Relaxed crystal structures

Nb7V8O28(PO4) (P1), relaxed in r2SCAN+U:
{"group": "P1", "cell": {"a": 6.737, "b": 6.681, "c": 11.58, "alpha": 88.46, "beta": 89.9, "gamma": 84.74}, "sites": [["P", "1a", 0.185, 0.1837, 0.3489], ["Nb", "1a", 0.6171, 0.6299, 0.3266], ["Nb", "1a", 0.1176, 0.6272, 0.1719], ["Nb", "1a", 0.6403, 0.1225, 0.1756], ["Nb", "1a", 0.8589, 0.8661, 0.6749], ["Nb", "1a", 0.3849, 0.3949, 0.6729], ["Nb", "1a", 0.8791, 0.3683, 0.8296], ["Nb", "1a", 0.3614, 0.8838, 0.8253], ["V", "1a", 0.1303, 0.1118, 0.0734], ["V", "1a", 0.6136, 0.6197, 0.0622], ["V", "1a", 0.1213, 0.6495, 0.4297], ["V", "1a", 0.6304, 0.1257, 0.4441], ["V", "1a", 0.8685, 0.8722, 0.9353], ["V", "1a", 0.3744, 0.366, 0.9388], ["V", "1a", 0.8867, 0.376, 0.5643], ["V", "1a", 0.3632, 0.8951, 0.5596], ["O", "1a", 0.6696, 0.4082, 0.6898], ["O", "1a", 0.1728, 0.9038, 0.6888], ["O", "1a", 0.3448, 0.5735, 0.8096], ["O", "1a", 0.8469, 0.0753, 0.8075], ["O", "1a", 0.3248, 0.5996, 0.3118], ["O", "1a", 0.7815, 0.0848, 0.3115], ["O", "1a", 0.647, 0.4234, 0.1916], ["O", "1a", 0.1612, 0.8858, 0.1725], ["O", "1a", 0.6816, 0.4198, 0.44], ["O", "1a", 0.1576, 0.9774, 0.4095], ["O", "1a", 0.3294, 0.5611, 0.0623], ["O", "1a", 0.838, 0.0769, 0.0634], ["O", "1a", 0.3214, 0.6013, 0.558], ["O", "1a", 0.8344, 0.0929, 0.5648], ["O", "1a", 0.664, 0.4129, 0.9361], ["O", "1a", 0.1586, 0.9155, 0.9359], ["O", "1a", 0.1057, 0.3437, 0.4371], ["O", "1a", 0.5685, 0.8355, 0.4382], ["O", "1a", 0.9039, 0.6585, 0.062], ["O", "1a", 0.4047, 0.1654, 0.0673], ["O", "1a", 0.9236, 0.6748, 0.5569], ["O", "1a", 0.4197, 0.1742, 0.5665], ["O", "1a", 0.0813, 0.3217, 0.9433], ["O", "1a", 0.583, 0.826, 0.9342], ["O", "1a", 0.0985, 0.265, 0.2295], ["O", "1a", 0.5886, 0.8259, 0.1882], ["O", "1a", 0.9206, 0.6528, 0.3071], ["O", "1a", 0.4128, 0.1831, 0.3271], ["O", "1a", 0.9031, 0.6694, 0.808], ["O", "1a", 0.3983, 0.17, 0.8087], ["O", "1a", 0.0762, 0.3551, 0.6917], ["O", "1a", 0.577, 0.8475, 0.6864]]}

Nb7V8SiO32 (P1), relaxed in r2SCAN+U:
{"group": "P1", "cell": {"a": 6.621, "b": 6.591, "c": 11.603, "alpha": 90.29, "beta": 89.76, "gamma": 85.55}, "sites": [["Si", "1a", 0.1252, 0.1269, 0.3218], ["Nb", "1a", 0.6265, 0.6227, 0.3281], ["Nb", "1a", 0.1258, 0.6374, 0.178], ["Nb", "1a", 0.617, 0.1272, 0.1826], ["Nb", "1a", 0.8567, 0.8727, 0.6728], ["Nb", "1a", 0.3899, 0.376, 0.6707], ["Nb", "1a", 0.8829, 0.3727, 0.827], ["Nb", "1a", 0.3615, 0.8747, 0.8263], ["V", "1a", 0.1202, 0.1326, 0.0745], ["V", "1a", 0.6253, 0.6271, 0.0644], ["V", "1a", 0.127, 0.6143, 0.4346], ["V", "1a", 0.6348, 0.1222, 0.431], ["V", "1a", 0.8676, 0.8767, 0.9377], ["V", "1a", 0.3769, 0.3715, 0.9366], ["V", "1a", 0.8925, 0.3695, 0.5594], ["V", "1a", 0.3487, 0.8831, 0.5533], ["O", "1a", 0.6765, 0.406, 0.6868], ["O", "1a", 0.17, 0.9035, 0.6869], ["O", "1a", 0.3443, 0.5783, 0.8088], ["O", "1a", 0.8438, 0.0795, 0.8061], ["O", "1a", 0.3297, 0.5948, 0.312], ["O", "1a", 0.8438, 0.0993, 0.3142], ["O", "1a", 0.6532, 0.4207, 0.1942], ["O", "1a", 0.1485, 0.9289, 0.2065], ["O", "1a", 0.6746, 0.4127, 0.4407], ["O", "1a", 0.1636, 0.9248, 0.4297], ["O", "1a", 0.335, 0.5787, 0.0647], ["O", "1a", 0.8341, 0.0749, 0.0655], ["O", "1a", 0.3279, 0.5853, 0.5585], ["O", "1a", 0.8367, 0.0871, 0.5623], ["O", "1a", 0.6642, 0.4235, 0.9369], ["O", "1a", 0.1592, 0.9263, 0.9406], ["O", "1a", 0.0938, 0.3257, 0.4278], ["O", "1a", 0.5759, 0.8369, 0.4399], ["O", "1a", 0.9166, 0.6653, 0.0659], ["O", "1a", 0.4161, 0.1673, 0.0641], ["O", "1a", 0.9215, 0.6623, 0.5575], ["O", "1a", 0.4212, 0.1668, 0.5578], ["O", "1a", 0.084, 0.3338, 0.9396], ["O", "1a", 0.5799, 0.8353, 0.9337], ["O", "1a", 0.1016, 0.3111, 0.2046], ["O", "1a", 0.5998, 0.821, 0.1929], ["O", "1a", 0.9227, 0.6496, 0.3111], ["O", "1a", 0.4084, 0.1449, 0.3081], ["O", "1a", 0.9012, 0.6765, 0.8085], ["O", "1a", 0.4009, 0.1746, 0.8059], ["O", "1a", 0.0772, 0.35, 0.6887], ["O", "1a", 0.5688, 0.8479, 0.6824]]}

SnNb7V7SiO32 (P1), relaxed in r2SCAN+U:
{"group": "P1", "cell": {"a": 6.654, "b": 6.63, "c": 11.664, "alpha": 90.32, "beta": 89.6, "gamma": 84.82}, "sites": [["Si", "1a", 0.1205, 0.1287, 0.3241], ["Nb", "1a", 0.6243, 0.6231, 0.325], ["Nb", "1a", 0.1259, 0.6405, 0.1692], ["Nb", "1a", 0.6133, 0.1272, 0.182], ["Nb", "1a", 0.8645, 0.8768, 0.6754], ["Nb", "1a", 0.3842, 0.3774, 0.673], ["Nb", "1a", 0.8853, 0.3762, 0.8268], ["Nb", "1a", 0.3642, 0.8722, 0.8276], ["V", "1a", 0.1185, 0.1333, 0.0749], ["V", "1a", 0.6251, 0.6257, 0.0624], ["Sn", "1a", 0.124, 0.6271, 0.4328], ["V", "1a", 0.635, 0.1218, 0.4288], ["V", "1a", 0.8679, 0.8807, 0.9379], ["V", "1a", 0.3782, 0.3673, 0.9351], ["V", "1a", 0.8787, 0.3607, 0.5609], ["V", "1a", 0.3672, 0.8936, 0.5614], ["O", "1a", 0.6732, 0.4038, 0.6883], ["O", "1a", 0.1709, 0.908, 0.6899], ["O", "1a", 0.3436, 0.5814, 0.8089], ["O", "1a", 0.8445, 0.0808, 0.8079], ["O", "1a", 0.3314, 0.5914, 0.3052], ["O", "1a", 0.8433, 0.0988, 0.3126], ["O", "1a", 0.6529, 0.421, 0.1907], ["O", "1a", 0.1482, 0.9242, 0.2038], ["O", "1a", 0.6716, 0.4143, 0.4371], ["O", "1a", 0.1668, 0.9345, 0.4305], ["O", "1a", 0.3353, 0.5766, 0.061], ["O", "1a", 0.8346, 0.0749, 0.0652], ["O", "1a", 0.3312, 0.5942, 0.5615], ["O", "1a", 0.8295, 0.0741, 0.5616], ["O", "1a", 0.6623, 0.422, 0.9359], ["O", "1a", 0.1601, 0.9271, 0.941], ["O", "1a", 0.0826, 0.3193, 0.4321], ["O", "1a", 0.5765, 0.8366, 0.4366], ["O", "1a", 0.915, 0.6648, 0.0632], ["O", "1a", 0.4152, 0.1659, 0.0646], ["O", "1a", 0.9168, 0.6587, 0.5622], ["O", "1a", 0.4283, 0.1767, 0.5577], ["O", "1a", 0.0841, 0.3342, 0.94], ["O", "1a", 0.5807, 0.8341, 0.9356], ["O", "1a", 0.0999, 0.3089, 0.205], ["O", "1a", 0.5977, 0.8211, 0.1901], ["O", "1a", 0.9183, 0.6526, 0.3049], ["O", "1a", 0.408, 0.1466, 0.3063], ["O", "1a", 0.9016, 0.6746, 0.8113], ["O", "1a", 0.4, 0.1763, 0.8063], ["O", "1a", 0.0767, 0.3464, 0.6898], ["O", "1a", 0.5729, 0.851, 0.689]]}

Nb7V8AsO32 (P1), relaxed in r2SCAN+U:
{"group": "P1", "cell": {"a": 6.627, "b": 6.635, "c": 11.655, "alpha": 89.83, "beta": 90.34, "gamma": 85.36}, "sites": [["As", "1a", 0.1236, 0.1216, 0.3254], ["Nb", "1a", 0.6228, 0.6268, 0.3282], ["Nb", "1a", 0.1231, 0.6135, 0.1768], ["Nb", "1a", 0.6305, 0.1231, 0.1766], ["Nb", "1a", 0.8684, 0.8676, 0.6702], ["Nb", "1a", 0.3801, 0.3805, 0.6717], ["Nb", "1a", 0.8743, 0.3669, 0.8266], ["Nb", "1a", 0.3682, 0.8742, 0.8257], ["V", "1a", 0.129, 0.1208, 0.0697], ["V", "1a", 0.6242, 0.6247, 0.0656], ["V", "1a", 0.1246, 0.6199, 0.4319], ["V", "1a", 0.6193, 0.1271, 0.4335], ["V", "1a", 0.8728, 0.8725, 0.9346], ["V", "1a", 0.3752, 0.3725, 0.9354], ["V", "1a", 0.8854, 0.3672, 0.5612], ["V", "1a", 0.3649, 0.8848, 0.5602], ["O", "1a", 0.6748, 0.4071, 0.6884], ["O", "1a", 0.1676, 0.9073, 0.6898], ["O", "1a", 0.3461, 0.5831, 0.808], ["O", "1a", 0.8447, 0.0814, 0.8069], ["O", "1a", 0.3323, 0.5992, 0.3067], ["O", "1a", 0.843, 0.1003, 0.3099], ["O", "1a", 0.6529, 0.4255, 0.1916], ["O", "1a", 0.152, 0.9377, 0.1992], ["O", "1a", 0.6744, 0.4134, 0.4382], ["O", "1a", 0.1597, 0.9231, 0.4341], ["O", "1a", 0.3343, 0.5803, 0.0634], ["O", "1a", 0.8357, 0.0791, 0.0621], ["O", "1a", 0.3258, 0.5905, 0.5592], ["O", "1a", 0.8232, 0.084, 0.5602], ["O", "1a", 0.664, 0.4188, 0.9365], ["O", "1a", 0.1625, 0.918, 0.9379], ["O", "1a", 0.0896, 0.3246, 0.4328], ["O", "1a", 0.5792, 0.837, 0.4389], ["O", "1a", 0.9156, 0.6673, 0.0653], ["O", "1a", 0.4169, 0.1678, 0.0661], ["O", "1a", 0.9187, 0.6632, 0.5601], ["O", "1a", 0.4163, 0.1717, 0.5627], ["O", "1a", 0.0857, 0.3283, 0.9414], ["O", "1a", 0.5838, 0.8311, 0.9393], ["O", "1a", 0.1009, 0.321, 0.2003], ["O", "1a", 0.5999, 0.8314, 0.195], ["O", "1a", 0.9238, 0.6528, 0.3085], ["O", "1a", 0.4133, 0.1529, 0.3138], ["O", "1a", 0.8997, 0.6768, 0.8093], ["O", "1a", 0.4012, 0.1774, 0.8096], ["O", "1a", 0.0779, 0.3506, 0.6913], ["O", "1a", 0.5711, 0.851, 0.6885]]}

Nb7V8AsO32 (P1), relaxed in HSE06:
{"group": "P1", "cell": {"a": 6.601, "b": 6.611, "c": 11.619, "alpha": 89.82, "beta": 90.32, "gamma": 85.29}, "sites": [["As", "1a", 0.1249, 0.1203, 0.3255], ["Nb", "1a", 0.6231, 0.6251, 0.3288], ["Nb", "1a", 0.1229, 0.6119, 0.1764], ["Nb", "1a", 0.6309, 0.1222, 0.176], ["Nb", "1a", 0.871, 0.8678, 0.6699], ["Nb", "1a", 0.3815, 0.381, 0.6714], ["Nb", "1a", 0.8749, 0.3674, 0.8272], ["Nb", "1a", 0.3705, 0.8745, 0.8264], ["V", "1a", 0.1294, 0.121, 0.0703], ["V", "1a", 0.6242, 0.6245, 0.0666], ["V", "1a", 0.1236, 0.6193, 0.4312], ["V", "1a", 0.6187, 0.1259, 0.4334], ["V", "1a", 0.8742, 0.8732, 0.9338], ["V", "1a", 0.3752, 0.3729, 0.9347], ["V", "1a", 0.8867, 0.3667, 0.5622], ["V", "1a", 0.3666, 0.8844, 0.561], ["O", "1a", 0.6732, 0.4063, 0.6893], ["O", "1a", 0.1663, 0.9063, 0.6904], ["O", "1a", 0.3463, 0.5835, 0.8078], ["O", "1a", 0.845, 0.0825, 0.8071], ["O", "1a", 0.3313, 0.6002, 0.3064], ["O", "1a", 0.8418, 0.1008, 0.3094], ["O", "1a", 0.652, 0.4248, 0.1924], ["O", "1a", 0.1509, 0.9391, 0.2006], ["O", "1a", 0.6745, 0.4134, 0.4382], ["O", "1a", 0.1604, 0.9229, 0.4335], ["O", "1a", 0.3333, 0.5796, 0.0639], ["O", "1a", 0.8353, 0.0793, 0.0627], ["O", "1a", 0.3253, 0.5902, 0.5594], ["O", "1a", 0.8232, 0.084, 0.5608], ["O", "1a", 0.6645, 0.4204, 0.9369], ["O", "1a", 0.164, 0.9191, 0.9377], ["O", "1a", 0.09, 0.3228, 0.4311], ["O", "1a", 0.5794, 0.8359, 0.4381], ["O", "1a", 0.9165, 0.6691, 0.0654], ["O", "1a", 0.4174, 0.1692, 0.0661], ["O", "1a", 0.9184, 0.6631, 0.5599], ["O", "1a", 0.4165, 0.1719, 0.5631], ["O", "1a", 0.0849, 0.3276, 0.9412], ["O", "1a", 0.5838, 0.8303, 0.9392], ["O", "1a", 0.1008, 0.3218, 0.2008], ["O", "1a", 0.5998, 0.8314, 0.1948], ["O", "1a", 0.9226, 0.6522, 0.3078], ["O", "1a", 0.4114, 0.1521, 0.3132], ["O", "1a", 0.8989, 0.6765, 0.8083], ["O", "1a", 0.4, 0.1772, 0.8088], ["O", "1a", 0.0771, 0.3518, 0.6917], ["O", "1a", 0.5714, 0.8519, 0.6892]]}

MgNb7V7AsO32 (P1), relaxed in r2SCAN+U:
{"group": "P1", "cell": {"a": 6.636, "b": 6.611, "c": 11.639, "alpha": 89.92, "beta": 90.42, "gamma": 85.45}, "sites": [["As", "1a", 0.1236, 0.1236, 0.3212], ["Nb", "1a", 0.6198, 0.6265, 0.3275], ["Nb", "1a", 0.1194, 0.6242, 0.1803], ["Nb", "1a", 0.6331, 0.1228, 0.1716], ["Nb", "1a", 0.8607, 0.8674, 0.6698], ["Nb", "1a", 0.3934, 0.386, 0.6712], ["Nb", "1a", 0.8969, 0.3656, 0.8248], ["Nb", "1a", 0.3607, 0.8866, 0.8263], ["Mg", "1a", 0.1308, 0.1245, 0.0697], ["V", "1a", 0.6207, 0.6219, 0.0629], ["V", "1a", 0.1239, 0.6214, 0.4323], ["V", "1a", 0.6175, 0.1272, 0.4319], ["V", "1a", 0.8683, 0.8713, 0.9351], ["V", "1a", 0.3898, 0.3828, 0.9376], ["V", "1a", 0.888, 0.366, 0.5583], ["V", "1a", 0.3615, 0.8873, 0.5588], ["O", "1a", 0.6788, 0.4082, 0.6857], ["O", "1a", 0.1697, 0.9057, 0.6915], ["O", "1a", 0.3502, 0.5775, 0.8116], ["O", "1a", 0.8448, 0.0814, 0.8077], ["O", "1a", 0.3334, 0.5941, 0.3092], ["O", "1a", 0.842, 0.1015, 0.308], ["O", "1a", 0.6525, 0.4269, 0.1897], ["O", "1a", 0.1516, 0.9247, 0.2041], ["O", "1a", 0.6744, 0.4132, 0.4379], ["O", "1a", 0.1589, 0.924, 0.4347], ["O", "1a", 0.3372, 0.5859, 0.0637], ["O", "1a", 0.833, 0.0743, 0.061], ["O", "1a", 0.3255, 0.5904, 0.5592], ["O", "1a", 0.8234, 0.0821, 0.5597], ["O", "1a", 0.6672, 0.4178, 0.9367], ["O", "1a", 0.1582, 0.9179, 0.9359], ["O", "1a", 0.0892, 0.3248, 0.4333], ["O", "1a", 0.5779, 0.8363, 0.4389], ["O", "1a", 0.9107, 0.6633, 0.065], ["O", "1a", 0.4245, 0.1798, 0.0611], ["O", "1a", 0.92, 0.6637, 0.5601], ["O", "1a", 0.4151, 0.1727, 0.564], ["O", "1a", 0.0987, 0.337, 0.937], ["O", "1a", 0.582, 0.8289, 0.9387], ["O", "1a", 0.1026, 0.3244, 0.2034], ["O", "1a", 0.5985, 0.8257, 0.1908], ["O", "1a", 0.9212, 0.6533, 0.3095], ["O", "1a", 0.412, 0.1491, 0.3124], ["O", "1a", 0.8987, 0.6756, 0.8094], ["O", "1a", 0.407, 0.1783, 0.8108], ["O", "1a", 0.0781, 0.3484, 0.6913], ["O", "1a", 0.5699, 0.8484, 0.6867]]}

AlNb7V7AsO32 (P1), relaxed in r2SCAN+U:
{"group": "P1", "cell": {"a": 6.621, "b": 6.624, "c": 11.575, "alpha": 90.03, "beta": 90.24, "gamma": 85.39}, "sites": [["As", "1a", 0.1219, 0.1233, 0.3207], ["Nb", "1a", 0.6229, 0.6257, 0.3277], ["Nb", "1a", 0.1252, 0.6243, 0.1755], ["Nb", "1a", 0.6299, 0.1286, 0.1729], ["Nb", "1a", 0.8624, 0.8673, 0.6705], ["Nb", "1a", 0.3879, 0.3835, 0.6724], ["Nb", "1a", 0.8876, 0.3667, 0.8299], ["Nb", "1a", 0.3605, 0.8792, 0.8285], ["Al", "1a", 0.1282, 0.1234, 0.071], ["V", "1a", 0.6251, 0.6293, 0.0637], ["V", "1a", 0.1245, 0.6192, 0.4313], ["V", "1a", 0.6188, 0.126, 0.4325], ["V", "1a", 0.8707, 0.8744, 0.9357], ["V", "1a", 0.3785, 0.3736, 0.9366], ["V", "1a", 0.8867, 0.3665, 0.5612], ["V", "1a", 0.3606, 0.8867, 0.5596], ["O", "1a", 0.6746, 0.4085, 0.6897], ["O", "1a", 0.1651, 0.9083, 0.6909], ["O", "1a", 0.3411, 0.5841, 0.8115], ["O", "1a", 0.8447, 0.0841, 0.8083], ["O", "1a", 0.3335, 0.5953, 0.3066], ["O", "1a", 0.843, 0.0957, 0.3087], ["O", "1a", 0.654, 0.4193, 0.1918], ["O", "1a", 0.1543, 0.9324, 0.1945], ["O", "1a", 0.6749, 0.412, 0.4381], ["O", "1a", 0.1589, 0.9229, 0.4317], ["O", "1a", 0.3363, 0.5787, 0.0632], ["O", "1a", 0.8455, 0.0811, 0.0642], ["O", "1a", 0.3246, 0.5909, 0.5591], ["O", "1a", 0.8227, 0.084, 0.5606], ["O", "1a", 0.6652, 0.4248, 0.9382], ["O", "1a", 0.1619, 0.9308, 0.9474], ["O", "1a", 0.0895, 0.324, 0.4306], ["O", "1a", 0.5783, 0.8356, 0.4391], ["O", "1a", 0.9176, 0.6673, 0.0638], ["O", "1a", 0.4085, 0.1651, 0.0654], ["O", "1a", 0.9175, 0.6632, 0.5597], ["O", "1a", 0.4141, 0.1726, 0.5629], ["O", "1a", 0.0864, 0.3215, 0.9492], ["O", "1a", 0.5823, 0.8393, 0.9361], ["O", "1a", 0.1013, 0.312, 0.1948], ["O", "1a", 0.6023, 0.826, 0.1917], ["O", "1a", 0.9243, 0.6491, 0.3066], ["O", "1a", 0.4139, 0.1493, 0.3115], ["O", "1a", 0.9028, 0.677, 0.8109], ["O", "1a", 0.3991, 0.1774, 0.8085], ["O", "1a", 0.0755, 0.3519, 0.6932], ["O", "1a", 0.5684, 0.8503, 0.6891]]}

NiNb7V7AsO32 (P1), relaxed in r2SCAN+U:
{"group": "P1", "cell": {"a": 6.617, "b": 6.608, "c": 11.656, "alpha": 89.88, "beta": 89.97, "gamma": 85.7}, "sites": [["As", "1a", 0.1251, 0.1206, 0.322], ["Nb", "1a", 0.6223, 0.6276, 0.3318], ["Nb", "1a", 0.1227, 0.6154, 0.1764], ["Nb", "1a", 0.6228, 0.1233, 0.1819], ["Nb", "1a", 0.8645, 0.8806, 0.6722], ["Nb", "1a", 0.3872, 0.376, 0.6704], ["Nb", "1a", 0.8804, 0.377, 0.8272], ["Nb", "1a", 0.3684, 0.8703, 0.8266], ["V", "1a", 0.1249, 0.1209, 0.0689], ["V", "1a", 0.6249, 0.6226, 0.0672], ["V", "1a", 0.1232, 0.6215, 0.4335], ["Ni", "1a", 0.6272, 0.1276, 0.4336], ["V", "1a", 0.871, 0.877, 0.9369], ["V", "1a", 0.3789, 0.3697, 0.9356], ["V", "1a", 0.8893, 0.375, 0.5599], ["V", "1a", 0.3641, 0.8823, 0.56], ["O", "1a", 0.6786, 0.4079, 0.6869], ["O", "1a", 0.1737, 0.903, 0.6889], ["O", "1a", 0.3475, 0.5802, 0.8074], ["O", "1a", 0.8483, 0.0812, 0.8053], ["O", "1a", 0.326, 0.5985, 0.3097], ["O", "1a", 0.847, 0.1021, 0.3083], ["O", "1a", 0.6502, 0.4263, 0.1923], ["O", "1a", 0.1512, 0.9342, 0.1971], ["O", "1a", 0.6798, 0.4201, 0.4408], ["O", "1a", 0.1565, 0.9202, 0.4307], ["O", "1a", 0.3344, 0.579, 0.0629], ["O", "1a", 0.8333, 0.0801, 0.0629], ["O", "1a", 0.3275, 0.5894, 0.5576], ["O", "1a", 0.8385, 0.0932, 0.5645], ["O", "1a", 0.6661, 0.4172, 0.9353], ["O", "1a", 0.1626, 0.9172, 0.9379], ["O", "1a", 0.093, 0.3294, 0.4315], ["O", "1a", 0.5746, 0.8349, 0.4402], ["O", "1a", 0.9154, 0.6671, 0.0656], ["O", "1a", 0.4171, 0.1663, 0.0662], ["O", "1a", 0.9212, 0.6634, 0.5594], ["O", "1a", 0.417, 0.1653, 0.5642], ["O", "1a", 0.0873, 0.3278, 0.9407], ["O", "1a", 0.5842, 0.8294, 0.9386], ["O", "1a", 0.0983, 0.3212, 0.1991], ["O", "1a", 0.6009, 0.8286, 0.1954], ["O", "1a", 0.9259, 0.6529, 0.3106], ["O", "1a", 0.4044, 0.1518, 0.3089], ["O", "1a", 0.9038, 0.6761, 0.8101], ["O", "1a", 0.402, 0.1764, 0.8077], ["O", "1a", 0.0786, 0.3531, 0.6881], ["O", "1a", 0.5766, 0.8485, 0.6886]]}
